Relaxed structures from a DFT study of an O vacancy near the interface of amorphous HfO2 on amorphous In2O3

They can include metastable forms and reference structures, such as a clean host or a free molecule. Learned potentials proposed many of the starting structures, and made any amorphous part.

A reaction's end (HHf40In52O157, charge +1), relaxed in HSE06:
250
Lattice="11 0 0 0 11 0 0 0 26.2338" pbc="T T T"
O 10.854 9.517 0.002
Hf 7.7 8.149 0.219
Hf 5.588 5.498 0.313
O 9.503 7.201 0.294
O 5.771 9.485 0.29
O 10.953 4.555 0.384
In 1.784 5.659 0.496
O 3.88 6.443 0.487
O 1.01 0.86 0.578
In 9.794 0.244 0.656
O 7.69 0.897 0.754
O 2.669 3.676 0.983
O 2.723 9.705 1.108
In 4.216 8.299 1.324
In 5.68 0.366 1.405
In 0.709 2.91 1.416
O 3.737 1.299 1.606
O 6.496 7.136 1.579
O 8.627 9.391 1.655
O 9.858 1.982 1.944
In 10.734 8.313 1.861
In 7.887 2.869 2.031
O 1.499 7.175 2.021
O 5.551 4.625 2.097
In 2.071 0.167 2.453
O 6.071 2.034 2.649
In 4.182 3.091 2.681
O 0.916 4.692 2.887
O 0.221 10.107 3.04
O 8.173 4.696 3.15
O 1.284 1.941 3.303
O 4.264 7.532 3.331
In 7.478 9.305 3.324
O 5.607 10.237 3.258
In 6.352 6.044 3.421
In 10.11 5.356 3.582
In 2.359 6.438 3.72
O 10.011 7.438 3.682
In 10.229 1.521 3.996
O 8.199 2.04 4.103
O 3.458 4.54 4.119
O 7.142 7.654 4.41
O 2.652 10.582 4.51
In 6.294 0.994 4.603
In 1.572 3.596 4.615
O 4.31 2.059 4.65
In 4.216 9.081 4.805
O 10.392 3.481 4.896
In 0.768 9.588 5.006
O 7.874 10.494 4.956
O 2.235 8.045 5.189
In 8.086 3.765 5.293
O 6.297 5.108 5.37
O 1.272 5.599 5.492
In 8.898 7.561 5.553
O 10.685 0.469 5.698
O 9.175 5.545 5.669
In 4.733 3.753 5.822
In 3.189 0.896 6.131
O 5.067 10.732 6.137
O 6.645 2.486 6.226
O 1.805 2.545 6.392
O 10.321 8.882 6.413
O 4.596 7.976 6.614
In 8.976 10.552 6.673
In 10.767 4.823 6.815
In 2.595 6.73 6.875
O 7.573 7.89 7.136
O 4.118 5.258 7.176
In 5.954 6.387 7.173
O 4.183 2.376 7.476
In 0.331 1.594 7.558
O 1.879 10.916 7.617
O 9.831 3.134 7.678
In 5.68 9.415 7.846
In 6.016 1.459 7.926
O 1.504 4.983 8.068
O 7.395 10.811 8.076
O 10.117 0.089 8.399
O 1.518 7.676 8.35
O 9.821 5.986 8.47
In 0.435 9.394 8.542
In 2.931 3.625 8.573
O 7.192 5.2 8.585
In 8.189 7.245 9.044
O 4.71 10.974 9.004
O 5.947 7.75 9.088
O 1.516 2.134 9.373
In 9.048 4.031 9.39
In 0.639 6.149 9.518
In 2.713 0.355 9.612
O 9.627 8.808 9.629
O 6.471 2.312 9.737
In 8.639 10.83 10.012
O 4.077 4.357 10.063
In 6.09 4.369 10.159
O 1.479 9.889 10.369
O 10.754 4.487 10.5
O 9.401 1.793 10.645
In 5.535 0.83 10.943
O 6.678 10.038 10.864
In 0.389 2.602 11.168
O 7.958 4.248 11.227
O 7.96 7.303 11.151
In 5.702 7.937 11.155
O 3.622 7.353 11.281
O 3.567 1.157 11.367
O 0.625 7.03 11.359
O 5.826 5.828 11.696
In 9.795 8.197 11.696
O 2.002 4.164 11.898
In 3.759 5.345 11.95
In 2.059 8.553 11.851
O 9.041 10.179 12.08
In 8.342 2.533 12.385
O 6.746 1.182 12.571
In 0.309 5.286 12.669
In 7.729 5.819 12.699
O 0.941 1.405 12.861
In 2.972 2.379 13.033
O 10.281 3.529 12.966
O 4.593 3.65 13.115
In 7.154 10.203 13.094
O 5.852 8.606 13.167
O 0.259 8.95 13.16
O 9.613 6.674 13.251
O 3.135 9.064 13.548
In 10.343 10.787 13.582
O 9.219 1.492 14.051
O 7.309 3.548 14.088
O 4.086 6.038 14.174
O 1.672 3.751 14.424
O 0.961 6.31 14.427
O 3.622 1.031 14.575
O 6.852 6.021 14.559
Hf 0.161 2.542 14.651
Hf 4.521 8.067 14.721
Hf 5.482 4.324 14.761
O 9.043 9.241 14.81
In 2.225 10.433 14.765
H 7.021 0.033 14.915
Hf 10.57 7.737 14.891
O 0.488 0.463 15.238
Hf 2.497 5.438 15.476
Hf 8.043 2.35 15.596
O 9.704 3.628 15.678
O 1.101 8.765 15.689
O 6.15 8.365 15.852
O 3.701 3.866 15.976
O 5.984 2.507 16.12
O 3.813 9.761 16.069
Hf 4.809 0.677 16.201
O 9.353 6.507 16.198
O 3.311 7.195 16.273
Hf 7.225 6.848 16.405
Hf 8.268 10.071 16.538
O 9.083 0.918 16.575
O 0.873 2.414 16.67
O 5.776 5.372 16.672
O 6.314 10.73 17.249
Hf 9.426 4.76 17.303
O 1.733 5.069 17.32
Hf 2.279 8.561 17.332
O 10.185 9.774 17.268
Hf 0.07 0.705 17.49
O 8.027 3.297 17.474
O 3.621 1.208 17.601
Hf 2.546 3.137 17.631
O 8.005 8.387 17.694
O 1.63 10.444 17.868
Hf 6.244 4.038 18.014
O 0.686 7.498 18.122
O 7.692 5.67 18.23
O 4.424 3.409 18.552
O 10.625 4.476 18.796
Hf 10.034 8.612 18.912
O 8.347 10.474 18.873
O 1.485 1.656 19.01
Hf 6.506 9.766 19.039
O 10.052 1.58 19.077
O 3.231 9.049 19.166
Hf 1.223 5.838 19.345
Hf 2.903 0.16 19.396
O 5.877 7.903 19.358
O 2.129 3.902 19.6
O 3.158 6.268 19.564
O 4.979 10.87 19.799
O 9.035 7.224 19.948
Hf 0.229 2.937 20.142
O 6.129 4.52 20.052
Hf 7.15 6.45 20.212
O 10.491 9.954 20.298
Hf 8.894 0.632 20.453
Hf 4.087 3.686 20.509
Hf 4.023 7.683 20.492
O 7.191 1.843 20.631
O 0.458 7.48 20.587
O 3.645 1.726 20.817
O 7.09 10.255 21.073
O 0.296 4.936 21.164
O 1.945 10.735 21.218
O 8.417 5.156 21.3
O 9.578 2.501 21.373
Hf 5.606 0.808 21.523
O 5.475 6.684 21.479
Hf 9.892 6.545 21.843
Hf 0.843 9.105 21.757
Hf 7.439 3.525 21.865
O 1.087 2.48 21.988
O 3.184 4.724 21.967
O 7.784 7.601 22.031
O 2.769 8.079 22.017
O 5.364 2.891 22.135
O 9.271 0.137 22.397
O 9.999 8.529 22.646
O 4.256 10.944 22.724
Hf 2.474 1.089 22.808
Hf 8.004 9.571 22.883
Hf 1.314 4.457 22.992
O 0.689 6.494 23.137
O 6.434 4.816 23.198
Hf 10.218 1.781 23.299
Hf 6.424 6.841 23.368
O 6.765 0.344 23.554
O 8.2 2.812 23.55
Hf 4.418 4.41 23.609
O 6.121 8.863 23.643
O 0.809 0.595 23.804
O 2.99 2.834 23.811
O 1.14 9.043 23.831
O 9.282 6.261 23.919
O 4.512 6.455 23.929
O 10.761 3.65 23.983
Hf 2.588 7.324 23.995
O 2.476 5.233 24.493
Hf 5 10.328 24.545
Hf 10.445 7.885 24.69
O 8.549 9.006 24.79
O 3.125 0.463 24.861
O 3.483 8.937 24.926
O 9.35 1.141 25.048
Hf 7.414 1.764 25.112
In 9.392 4.69 25.285
O 6.876 6.582 25.378
O 4.965 3.895 25.498
Hf 1.744 10.142 25.541
O 5.459 1.141 25.608
O 1.233 7.338 25.585
In 3.532 2.267 25.876
O 7.819 3.618 26.208

A reaction's end (HHf40In52O157, charge +1), relaxed in HSE06:
250
Lattice="11 0 0 0 11 0 0 0 26.2338" pbc="T T T"
O 10.863 9.516 0.006
Hf 7.703 8.157 0.22
Hf 5.55 5.524 0.299
O 9.503 7.213 0.309
O 5.78 9.499 0.277
O 10.946 4.55 0.379
In 1.766 5.662 0.524
O 3.846 6.465 0.501
O 1.022 0.859 0.571
In 9.801 0.241 0.652
O 7.695 0.887 0.749
O 2.667 3.677 0.985
O 2.73 9.703 1.116
In 4.242 8.314 1.337
In 5.683 0.377 1.391
In 0.707 2.907 1.409
O 3.738 1.3 1.597
O 6.453 7.177 1.577
O 8.629 9.396 1.663
O 9.863 1.978 1.931
In 10.723 8.329 1.874
In 7.895 2.873 2.014
O 1.473 7.183 2.04
O 5.54 4.649 2.081
In 2.073 0.17 2.452
O 6.067 2.056 2.624
In 4.175 3.107 2.662
O 0.908 4.695 2.873
O 8.171 4.709 3.135
O 0.213 10.126 3.052
O 5.608 10.248 3.245
O 1.282 1.944 3.3
O 4.256 7.543 3.343
In 7.482 9.32 3.333
In 6.345 6.06 3.408
In 10.11 5.372 3.576
In 2.355 6.454 3.727
O 9.999 7.452 3.692
In 10.227 1.516 3.987
O 8.2 2.04 4.071
O 3.448 4.554 4.11
O 7.136 7.664 4.408
O 2.648 10.588 4.507
In 6.287 1.009 4.569
O 4.298 2.069 4.625
In 1.562 3.604 4.604
In 4.207 9.091 4.805
O 10.38 3.486 4.881
In 0.76 9.602 5.023
O 7.862 10.507 4.971
O 2.226 8.058 5.199
In 8.086 3.775 5.259
O 6.288 5.119 5.349
O 1.259 5.607 5.484
In 8.888 7.569 5.56
O 10.667 0.474 5.702
O 9.169 5.553 5.666
In 4.723 3.767 5.797
In 3.179 0.912 6.117
O 5.068 10.752 6.123
O 6.641 2.502 6.174
O 1.793 2.555 6.381
O 10.306 8.892 6.425
O 4.595 7.981 6.609
In 8.961 10.558 6.695
In 10.761 4.83 6.812
In 2.584 6.735 6.876
In 5.954 6.389 7.148
O 7.557 7.899 7.138
O 4.112 5.266 7.168
O 4.182 2.387 7.442
In 0.321 1.596 7.549
O 1.859 10.915 7.594
O 9.831 3.14 7.669
In 5.68 9.419 7.819
In 6.019 1.454 7.852
O 1.507 4.995 8.062
O 7.381 10.804 8.1
O 1.498 7.688 8.338
O 10.099 0.109 8.419
O 9.811 5.977 8.481
In 0.397 9.395 8.548
In 2.934 3.629 8.558
O 7.171 5.243 8.56
O 4.685 10.978 8.958
In 8.172 7.246 9.053
O 5.946 7.811 9.116
O 1.515 2.137 9.351
In 9.079 4.016 9.399
In 0.636 6.165 9.512
In 2.684 0.341 9.588
O 6.509 2.328 9.633
O 9.592 8.822 9.632
O 4.094 4.285 10.074
In 6.112 4.362 10.126
In 8.631 10.853 10.073
O 1.464 9.879 10.359
O 10.8 4.476 10.5
O 9.406 1.845 10.651
In 5.488 0.872 10.817
O 6.646 10.186 11.041
In 0.437 2.593 11.169
O 7.99 4.326 11.205
O 3.572 7.311 11.246
O 7.925 7.339 11.153
In 5.659 7.935 11.159
O 3.539 1.167 11.333
O 0.572 7.055 11.345
O 5.811 5.794 11.677
In 9.748 8.246 11.722
In 2.034 8.538 11.844
O 2.029 4.171 11.926
In 3.775 5.317 11.945
O 9.002 10.206 12.105
O 6.526 1.708 12.428
In 8.446 2.655 12.393
In 0.31 5.314 12.634
In 7.683 5.897 12.71
H 5.925 2.379 12.83
O 0.97 1.435 12.867
In 2.965 2.363 13.039
O 10.325 3.559 12.989
O 4.676 3.538 13.153
O 5.816 8.412 13.159
O 0.249 8.953 13.19
O 9.599 6.682 13.256
In 6.919 10.283 13.35
O 3.125 9.016 13.539
In 10.195 10.719 13.695
O 9.209 1.535 14.034
O 7.338 3.581 14.13
O 4.093 5.956 14.17
O 1.713 3.711 14.443
O 0.988 6.275 14.408
O 3.595 0.99 14.554
O 6.853 6.021 14.6
Hf 0.192 2.517 14.652
Hf 4.524 8.005 14.702
In 2.188 10.389 14.719
Hf 5.495 4.329 14.813
Hf 10.592 7.686 14.901
O 9.118 9.181 14.941
O 0.471 0.433 15.23
Hf 2.495 5.392 15.484
Hf 8.073 2.375 15.617
O 9.746 3.625 15.708
O 1.096 8.738 15.72
O 6.086 8.293 15.92
O 3.731 3.842 16.003
O 6.009 2.471 16.11
O 3.779 9.734 16.063
Hf 4.799 0.64 16.158
O 9.377 6.492 16.236
O 3.307 7.143 16.264
Hf 7.23 6.836 16.447
O 9.118 0.906 16.531
Hf 8.32 10.06 16.609
O 0.92 2.38 16.663
O 5.798 5.341 16.716
O 6.324 10.691 17.16
Hf 9.45 4.751 17.33
O 1.748 5.028 17.335
Hf 2.338 8.558 17.314
O 10.204 9.79 17.381
Hf 0.107 0.693 17.507
O 8.053 3.28 17.506
O 3.635 1.178 17.59
Hf 2.58 3.101 17.642
O 8.019 8.381 17.749
O 1.645 10.417 17.903
Hf 6.273 4.011 18.059
O 0.749 7.46 18.128
O 7.711 5.653 18.263
O 4.457 3.364 18.577
O 10.653 4.46 18.815
O 8.265 10.593 18.83
Hf 10.13 8.532 18.949
O 1.508 1.641 19.016
Hf 6.488 9.772 19.012
O 10.078 1.565 19.078
O 3.284 9.032 19.166
Hf 1.269 5.809 19.35
Hf 2.925 0.145 19.4
O 5.898 7.897 19.392
O 2.158 3.877 19.614
O 3.203 6.234 19.584
O 4.999 10.898 19.78
O 9.073 7.183 19.966
O 6.143 4.514 20.082
Hf 0.248 2.921 20.152
Hf 7.169 6.449 20.231
O 10.464 9.921 20.317
Hf 8.895 0.625 20.44
Hf 4.101 3.672 20.527
Hf 4.044 7.666 20.512
O 7.197 1.844 20.645
O 0.485 7.482 20.582
O 3.649 1.713 20.842
O 7.095 10.234 21.062
O 0.323 4.926 21.172
O 1.948 10.716 21.214
O 8.433 5.144 21.325
O 9.593 2.487 21.369
Hf 5.623 0.796 21.532
O 5.489 6.667 21.509
Hf 0.855 9.097 21.778
Hf 7.447 3.517 21.878
Hf 9.915 6.524 21.857
O 1.101 2.466 21.994
O 3.2 4.719 21.981
O 7.799 7.591 22.033
O 2.781 8.061 22.034
O 5.372 2.879 22.155
O 9.271 0.127 22.395
O 10.011 8.513 22.658
O 4.262 10.916 22.714
Hf 2.491 1.075 22.805
Hf 8.013 9.56 22.873
Hf 1.331 4.442 23.003
O 0.699 6.479 23.146
O 6.449 4.801 23.222
Hf 10.231 1.761 23.292
Hf 6.45 6.827 23.385
O 6.766 0.335 23.536
O 8.221 2.803 23.554
Hf 4.432 4.398 23.62
O 6.133 8.848 23.646
O 0.82 0.57 23.792
O 2.994 2.824 23.815
O 1.15 9.026 23.844
O 9.282 6.253 23.928
O 10.774 3.631 23.983
O 4.541 6.437 23.979
Hf 2.6 7.308 24.015
O 2.487 5.223 24.502
Hf 5.008 10.316 24.541
Hf 10.448 7.878 24.702
O 8.551 9.002 24.79
O 3.134 0.453 24.854
O 3.493 8.929 24.934
O 9.359 1.118 25.04
Hf 7.425 1.749 25.107
In 9.393 4.662 25.268
O 6.894 6.573 25.399
O 4.959 3.892 25.515
Hf 1.755 10.135 25.546
O 5.465 1.141 25.591
O 1.234 7.326 25.593
In 3.529 2.26 25.875
O 7.836 3.588 26.195
